Relaxed structures: Cmc21 Zn2PN3(100) on Fd-3m C(110)

2 cells of Zn2PN3(100) on 6 of C(110), with [001] along [1-10]; the film is strained by +2.3% and −1.8% in the plane and +0.2% along its normal. The learned potential PET-MAD placed the film on the substrate, for up to three pairs of terminations. DFT then relaxed up to 6 Å on each side of the interface, with the rest of the substrate held and the rest of the film rigid, and the same atoms of each slab alone.

The interface (132 C, 12 H, 48 N, 16 P and 32 Zn atoms), relaxed in r2SCAN+rVV10:
240
Lattice="5.0329 0 0 0 10.6764 0 0 0 46.08" pbc="T T F"
H 2.515 1.197 6.851
H 5.032 1.197 6.851
H 1.258 3.25 6.851
H 3.774 3.25 6.851
H 2.515 4.755 6.851
H 5.032 4.755 6.851
H 1.258 6.809 6.851
H 3.774 6.809 6.851
H 2.515 8.314 6.851
H 5.032 8.314 6.851
H 1.258 10.368 6.851
H 3.774 10.368 6.851
C 0 1.797 7.762
C 2.516 1.797 7.762
C 1.258 2.65 7.763
C 3.775 2.65 7.763
C 0 5.356 7.762
C 2.516 5.356 7.762
C 1.258 6.209 7.763
C 3.775 6.209 7.763
C 0 8.915 7.762
C 2.516 8.915 7.762
C 1.258 9.768 7.763
C 3.775 9.768 7.763
C 1.258 0.003 8.991
C 3.774 0.003 8.991
C 0 0.886 8.991
C 2.516 0.886 8.991
C 1.258 3.561 8.991
C 3.774 3.561 8.991
C 0 4.444 8.991
C 2.516 4.444 8.991
C 1.258 7.12 8.991
C 3.774 7.12 8.991
C 0 8.003 8.991
C 2.516 8.003 8.991
C 0 1.778 10.247
C 2.517 1.778 10.247
C 1.258 2.669 10.247
C 3.774 2.669 10.247
C 0 5.337 10.247
C 2.517 5.337 10.247
C 1.258 6.227 10.247
C 3.774 6.227 10.247
C 0 8.896 10.247
C 2.517 8.896 10.247
C 1.258 9.786 10.247
C 3.774 9.786 10.247
C 1.258 0 11.501
C 3.775 0 11.501
C 0 0.89 11.501
C 2.517 0.89 11.501
C 1.258 3.559 11.501
C 3.775 3.559 11.501
C 0 4.449 11.501
C 2.517 4.449 11.501
C 1.258 7.118 11.501
C 3.775 7.118 11.501
C 0 8.007 11.501
C 2.517 8.007 11.501
C 0 1.779 12.76
C 2.517 1.779 12.76
C 1.258 2.669 12.76
C 3.775 2.669 12.76
C 0 5.338 12.76
C 2.517 5.338 12.76
C 1.258 6.228 12.76
C 3.775 6.228 12.76
C 0 8.897 12.76
C 2.517 8.897 12.76
C 1.258 9.787 12.76
C 3.775 9.787 12.76
C 1.258 0 14.018
C 3.775 0 14.018
C 0 0.89 14.018
C 2.517 0.89 14.018
C 1.258 3.559 14.018
C 3.775 3.559 14.018
C 0 4.449 14.018
C 2.517 4.449 14.018
C 1.258 7.118 14.018
C 3.775 7.118 14.018
C 0 8.007 14.018
C 2.517 8.007 14.018
C 0 1.779 15.276
C 2.517 1.779 15.276
C 1.258 2.669 15.276
C 3.775 2.669 15.276
C 0 5.338 15.276
C 2.517 5.338 15.276
C 1.258 6.228 15.276
C 3.775 6.228 15.276
C 0 8.897 15.276
C 2.517 8.897 15.276
C 1.258 9.787 15.276
C 3.775 9.787 15.276
C 1.258 0 16.534
C 3.775 0 16.534
C 0 0.89 16.534
C 2.517 0.89 16.534
C 1.258 3.559 16.534
C 3.775 3.559 16.534
C 0 4.449 16.534
C 2.517 4.449 16.534
C 1.258 7.118 16.534
C 3.775 7.118 16.534
C 0 8.007 16.534
C 2.517 8.007 16.534
C 2.531 8.899 17.742
C 4.999 1.734 17.814
C 2.493 1.768 17.79
C 1.236 2.644 17.8
C 3.761 2.648 17.798
C 0.014 5.361 17.795
C 2.533 5.357 17.801
C 1.29 6.252 17.794
C 3.804 6.253 17.802
C 0.01 8.913 17.79
C 1.254 9.781 17.794
C 3.76 9.778 17.75
C 2.454 0.804 19.049
C 2.657 8.122 19.047
C 1.246 3.585 19.08
C 3.761 3.602 19.089
C 0.001 4.426 19.085
C 2.51 4.44 19.076
C 3.851 7.213 19.069
C 1.346 7.274 19.11
C 0.071 8.09 19.095
C 3.61 10.531 19.052
C 1.223 10.62 19.114
C 4.951 0.717 19.16
C 2.478 1.844 20.116
C 1.22 2.522 20.113
C 3.731 2.532 20.1
C 0.022 5.498 20.097
C 1.31 6.181 20.078
C 2.922 9.282 20.059
C 4.974 1.821 20.205
C 2.536 5.455 20.201
C 3.812 6.207 20.199
C 0.24 8.91 20.396
C 1.495 9.767 20.414
C 4.12 9.226 21.06
Zn 4.583 1.378 22.334
Zn 4.548 6.637 22.314
N 3.983 9.988 22.286
Zn 1.9 10.412 22.25
Zn 2.154 4.93 22.38
N 4.09 4.72 22.538
N 1.47 6.786 22.533
N 1.472 1.512 22.697
P 1.905 7.611 23.812
N 3.66 7.81 23.797
N 1.126 9.133 23.798
P 4.455 9.279 23.77
N 3.707 2.468 23.884
N 1.206 3.822 23.915
P 4.499 3.992 23.89
P 1.956 2.297 23.96
N 4.013 10.15 25.043
N 4.061 4.774 25.241
N 1.541 6.912 25.228
N 1.557 1.562 25.341
Zn 4.59 1.359 25.411
Zn 2.065 4.996 25.406
Zn 4.575 6.686 25.396
Zn 2.021 10.312 25.353
Zn 4.561 9.408 26.921
Zn 2.074 2.337 27.049
Zn 4.584 4.045 27.002
Zn 2.057 7.662 26.987
N 4.067 2.141 27.169
N 1.543 4.234 27.173
N 4.061 7.495 27.16
N 1.532 9.572 27.156
N 1.177 1.171 28.521
P 4.48 1.385 28.52
P 1.963 4.993 28.519
N 3.692 5.208 28.517
N 1.177 6.509 28.521
P 4.48 6.723 28.52
P 1.963 10.331 28.519
N 3.692 10.546 28.517
N 4.061 2.162 29.865
N 1.548 4.216 29.865
N 4.061 7.5 29.865
N 1.548 9.554 29.865
Zn 2.056 2.308 30.06
Zn 4.577 4.068 30.059
Zn 2.056 7.647 30.06
Zn 4.577 9.407 30.059
Zn 4.574 1.396 31.641
Zn 2.058 4.981 31.64
Zn 4.574 6.734 31.641
Zn 2.058 10.319 31.64
N 1.544 1.547 31.837
N 4.064 4.829 31.835
N 1.544 6.885 31.837
N 4.064 10.167 31.835
P 1.963 2.324 33.181
N 3.692 2.539 33.179
N 1.177 3.84 33.183
P 4.48 4.054 33.182
P 1.963 7.662 33.181
N 3.692 7.877 33.179
N 1.177 9.178 33.183
P 4.48 9.392 33.182
N 1.548 1.547 34.527
N 4.061 4.831 34.527
N 1.548 6.885 34.527
N 4.061 10.169 34.527
Zn 4.575 1.395 34.731
Zn 2.056 4.982 34.732
Zn 4.575 6.734 34.731
Zn 2.056 10.32 34.732
Zn 2.063 2.322 36.278
Zn 4.579 4.057 36.279
Zn 2.063 7.66 36.278
Zn 4.579 9.395 36.279
N 4.067 2.142 36.501
N 1.549 4.236 36.503
N 4.067 7.481 36.501
N 1.549 9.574 36.503
N 1.184 1.176 37.864
P 4.473 1.386 37.881
P 1.957 4.992 37.882
N 3.7 5.203 37.863
N 1.184 6.514 37.864
P 4.473 6.725 37.881
P 1.957 10.331 37.882
N 3.7 10.542 37.863
Zn 4.676 3.954 39.149
Zn 4.676 9.292 39.149
N 4.054 2.137 39.234
Zn 2.157 2.425 39.151
N 1.539 4.243 39.235
N 4.054 7.475 39.234
Zn 2.157 7.763 39.151
N 1.539 9.581 39.235

The slab of Fd-3m C(110) alone (132 C and 12 H atoms), relaxed in r2SCAN+rVV10:
144
Lattice="5.0329 0 0 0 10.6764 0 0 0 26.88" pbc="T T F"
H 2.515 1.197 6.791
H 5.032 1.197 6.791
H 1.258 3.25 6.791
H 3.774 3.25 6.791
H 2.515 4.755 6.791
H 5.032 4.755 6.791
H 1.258 6.809 6.791
H 3.774 6.809 6.791
H 2.515 8.314 6.791
H 5.032 8.314 6.791
H 1.258 10.368 6.791
H 3.774 10.368 6.791
C 0 1.797 7.702
C 2.516 1.797 7.702
C 1.258 2.65 7.703
C 3.775 2.65 7.703
C 0 5.356 7.702
C 2.516 5.356 7.702
C 1.258 6.209 7.703
C 3.775 6.209 7.703
C 0 8.915 7.702
C 2.516 8.915 7.702
C 1.258 9.768 7.703
C 3.775 9.768 7.703
C 1.258 0.003 8.931
C 3.774 0.003 8.931
C 0 0.886 8.931
C 2.516 0.886 8.931
C 1.258 3.561 8.931
C 3.774 3.561 8.931
C 0 4.444 8.931
C 2.516 4.444 8.931
C 1.258 7.12 8.931
C 3.774 7.12 8.931
C 0 8.003 8.931
C 2.516 8.003 8.931
C 0 1.778 10.187
C 2.517 1.778 10.187
C 1.258 2.669 10.187
C 3.774 2.669 10.187
C 0 5.337 10.187
C 2.517 5.337 10.187
C 1.258 6.227 10.187
C 3.774 6.227 10.187
C 0 8.896 10.187
C 2.517 8.896 10.187
C 1.258 9.786 10.187
C 3.774 9.786 10.187
C 1.258 0 11.441
C 3.775 0 11.441
C 0 0.89 11.441
C 2.517 0.89 11.441
C 1.258 3.559 11.441
C 3.775 3.559 11.441
C 0 4.449 11.441
C 2.517 4.449 11.441
C 1.258 7.118 11.441
C 3.775 7.118 11.441
C 0 8.007 11.441
C 2.517 8.007 11.441
C 0 1.779 12.7
C 2.517 1.779 12.7
C 1.258 2.669 12.7
C 3.775 2.669 12.7
C 0 5.338 12.7
C 2.517 5.338 12.7
C 1.258 6.228 12.7
C 3.775 6.228 12.7
C 0 8.897 12.7
C 2.517 8.897 12.7
C 1.258 9.787 12.7
C 3.775 9.787 12.7
C 1.258 0 13.958
C 3.775 0 13.958
C 0 0.89 13.958
C 2.517 0.89 13.958
C 1.258 3.559 13.958
C 3.775 3.559 13.958
C 0 4.449 13.958
C 2.517 4.449 13.958
C 1.258 7.118 13.958
C 3.775 7.118 13.958
C 0 8.007 13.958
C 2.517 8.007 13.958
C 0 1.779 15.216
C 2.517 1.779 15.216
C 1.258 2.669 15.216
C 3.775 2.669 15.216
C 0 5.338 15.216
C 2.517 5.338 15.216
C 1.258 6.228 15.216
C 3.775 6.228 15.216
C 0 8.897 15.216
C 2.517 8.897 15.216
C 1.258 9.787 15.216
C 3.775 9.787 15.216
C 1.258 0 16.474
C 3.775 0 16.474
C 0 0.89 16.474
C 2.517 0.89 16.474
C 1.258 3.559 16.474
C 3.775 3.559 16.474
C 0 4.449 16.474
C 2.517 4.449 16.474
C 1.258 7.118 16.474
C 3.775 7.118 16.474
C 0 8.007 16.474
C 2.517 8.007 16.474
C 2.519 1.784 17.725
C 5.032 1.782 17.729
C 1.259 2.666 17.728
C 3.776 2.668 17.728
C 0 5.343 17.727
C 2.519 5.343 17.727
C 1.259 6.224 17.727
C 3.775 6.226 17.727
C 2.516 8.897 17.729
C 5.031 8.903 17.727
C 1.26 9.784 17.73
C 3.772 9.784 17.727
C 1.257 0.038 19.023
C 3.774 0.039 19.018
C 2.515 0.857 19.019
C 5.032 0.856 19.022
C 1.259 3.597 19.02
C 3.776 3.596 19.021
C 0.001 4.417 19.023
C 2.517 4.415 19.02
C 1.258 7.153 19.02
C 3.777 7.155 19.018
C 0.001 7.974 19.02
C 2.518 7.971 19.023
C 0 1.89 20.076
C 2.513 1.889 20.075
C 1.257 2.567 20.076
C 3.773 2.562 20.074
C 2.516 5.446 20.076
C 5.032 5.449 20.077
C 1.258 6.121 20.075
C 3.773 6.124 20.074
C 2.516 9.008 20.074
C 5.032 9.005 20.076
C 1.257 9.681 20.075
C 3.775 9.684 20.073

The strained slab of Cmc21 Zn2PN3(100) alone (48 N, 16 P and 32 Zn atoms), relaxed in r2SCAN+rVV10:
96
Lattice="5.0329 0 0 0 10.6764 0 0 0 30.24" pbc="T T F"
N 1.393 1.49 6.735
N 3.909 4.718 6.734
N 1.393 6.828 6.735
N 3.909 10.056 6.734
Zn 4.522 1.205 6.81
Zn 2.005 5.003 6.81
Zn 4.522 6.543 6.81
Zn 2.005 10.341 6.809
P 1.807 2.244 8.085
N 3.547 2.448 8.11
N 1.03 3.759 8.11
P 4.323 3.965 8.085
P 1.807 7.582 8.085
N 3.547 7.786 8.11
N 1.03 9.098 8.11
P 4.323 9.303 8.085
N 1.404 1.489 9.471
N 3.92 4.719 9.47
N 1.404 6.827 9.471
N 3.92 10.057 9.47
Zn 4.436 1.296 9.684
Zn 1.919 4.912 9.683
Zn 4.436 6.634 9.684
Zn 1.919 10.25 9.683
Zn 1.917 2.235 11.243
Zn 4.433 3.973 11.242
Zn 1.917 7.573 11.243
Zn 4.433 9.311 11.242
N 3.918 2.066 11.438
N 1.401 4.142 11.438
N 3.918 7.404 11.438
N 1.401 9.48 11.438
N 1.039 1.085 12.791
P 4.342 1.3 12.79
P 1.825 4.908 12.789
N 3.554 5.122 12.787
N 1.039 6.424 12.791
P 4.342 6.638 12.79
P 1.825 10.246 12.789
N 3.554 10.461 12.787
N 3.923 2.076 14.135
N 1.409 4.131 14.135
N 3.923 7.415 14.135
N 1.409 9.469 14.135
Zn 1.918 2.223 14.33
Zn 4.439 3.983 14.329
Zn 1.918 7.561 14.33
Zn 4.439 9.321 14.329
Zn 4.436 1.311 15.91
Zn 1.92 4.896 15.91
Zn 4.436 6.649 15.91
Zn 1.92 10.234 15.91
N 1.405 1.462 16.106
N 3.926 4.743 16.105
N 1.405 6.8 16.106
N 3.926 10.082 16.105
N 3.554 2.453 17.449
N 3.554 7.792 17.449
P 1.825 2.239 17.451
N 1.039 3.755 17.453
P 4.342 3.969 17.452
P 1.825 7.577 17.451
N 1.039 9.093 17.453
P 4.342 9.307 17.452
N 1.409 1.462 18.796
N 3.923 4.745 18.797
N 1.409 6.8 18.796
N 3.923 10.084 18.797
Zn 4.437 1.31 19
Zn 1.918 4.897 19.002
Zn 4.437 6.648 19
Zn 1.918 10.235 19.002
Zn 1.925 2.237 20.547
Zn 4.441 3.972 20.548
Zn 1.925 7.575 20.547
Zn 4.441 9.31 20.548
N 3.929 2.057 20.771
N 1.411 4.151 20.772
N 3.929 7.395 20.771
N 1.411 9.489 20.772
N 1.046 1.09 22.133
N 3.562 5.118 22.132
N 1.046 6.429 22.133
N 3.562 10.456 22.132
P 4.335 1.301 22.151
P 1.818 4.907 22.151
P 4.335 6.639 22.151
P 1.818 10.245 22.151
Zn 2.019 2.34 23.42
Zn 4.538 3.869 23.419
Zn 2.019 7.678 23.42
Zn 4.538 9.207 23.419
N 3.916 2.051 23.504
N 1.4 4.157 23.504
N 3.916 7.39 23.504
N 1.4 9.496 23.504
